Relaxed point defects in Ga4Ni3K2Na6 (P-3m1)

Each is one defect in a periodic cell, named by the atoms that it adds and removes. Nearby atoms may have rearranged, and its site needn't be the most stable one. Unless it was free, the lattice is the bulk crystal's, which may come from another functional.

One interstitial O atom (Ga24K12Na36Ni18O), relaxed in r2SCAN+rVV10 with the lattice free:
91
Lattice="-6.0079 -3.4687 0 6.0079 -3.4687 0 -0.0002 0.0002 64.7258" pbc="T T T"
Ga 0.002 -4.626 0.811
Ga -2.001 -1.158 0.811
Ga 2.005 -1.158 0.811
Ni -4.003 -2.314 1.797
Ni 0.002 -2.314 1.797
Ni 4.007 -2.314 1.797
Ga -2.001 -3.47 2.468
Ga 2.004 -3.47 2.468
Ga 0.002 -0.002 2.464
Ni 0.002 -4.627 3.289
Ni -2.001 -1.158 3.289
Ni 2.004 -1.158 3.289
Ga -4.004 -2.314 4.34
Ga 0.002 -2.314 4.34
Ga 4.007 -2.314 4.34
Ni -2.001 -3.47 4.868
Ni 2.004 -3.47 4.868
Ni 0.002 -0.002 4.864
Ga 0.002 -4.622 5.885
Ga -2.005 -1.16 5.885
Ga 2.008 -1.16 5.885
K 0.002 -0.002 8.302
K -2.001 -3.47 8.35
K 2.004 -3.47 8.351
K -4.212 -2.435 12.658
K 4.216 -2.435 12.658
K 0.002 -2.073 12.658
O 0.002 -0.002 14.188
Na 0.002 -5.088 15.547
Na -1.602 -0.927 15.547
Na 1.605 -0.927 15.547
Na -2.001 -3.47 18.338
Na 2.004 -3.47 18.338
Na 0.002 -0.002 18.824
Na 0.002 -2.41 21.542
Na -3.921 -2.266 21.542
Na 3.924 -2.266 21.542
Na 0.002 -4.646 24.594
Na -1.984 -1.148 24.594
Na 1.987 -1.148 24.594
Na -2.001 -3.47 27.617
Na 2.004 -3.47 27.617
Na 0.002 -0.002 27.644
Na -3.999 -2.311 30.66
Na 0.002 -2.32 30.66
Na 4.002 -2.311 30.66
Na 0.002 -4.627 33.692
Na -2 -1.157 33.692
Na 2.004 -1.157 33.692
Na -2.001 -3.47 36.718
Na 2.004 -3.47 36.718
Na 0.002 -0.002 36.72
Na -4.003 -2.314 39.759
Na 0.002 -2.315 39.759
Na 4.006 -2.314 39.759
Na 0.002 -4.626 42.783
Na -2.001 -1.158 42.783
Na 2.005 -1.158 42.783
Na -2.001 -3.47 45.831
Na 2.004 -3.47 45.831
Na 0.002 -0.002 45.831
Na -4.005 -2.315 48.878
Na 0.002 -2.312 48.878
Na 4.008 -2.315 48.878
K 0.002 -4.626 52.382
K -2.001 -1.158 52.382
K 2.005 -1.158 52.382
K -2.001 -3.47 56.591
K 2.004 -3.47 56.591
K 0.002 -0.002 56.591
Ga -4.004 -2.314 59.045
Ga 0.002 -2.314 59.045
Ga 4.007 -2.314 59.045
Ni -2.001 -3.47 60.064
Ni 2.004 -3.47 60.064
Ni 0.002 -0.002 60.064
Ga 0.002 -4.626 60.591
Ga -2.001 -1.158 60.591
Ga 2.004 -1.158 60.591
Ni -4.004 -2.314 61.641
Ni 0.002 -2.314 61.641
Ni 4.007 -2.314 61.641
Ga -2.001 -3.47 62.464
Ga 2.004 -3.47 62.464
Ga 0.002 -0.001 62.464
Ni 0.002 -4.626 63.134
Ni -2.001 -1.158 63.133
Ni 2.004 -1.158 63.134
Ga -4.004 -2.314 64.12
Ga 0.002 -2.314 64.12
Ga 4.007 -2.314 64.12
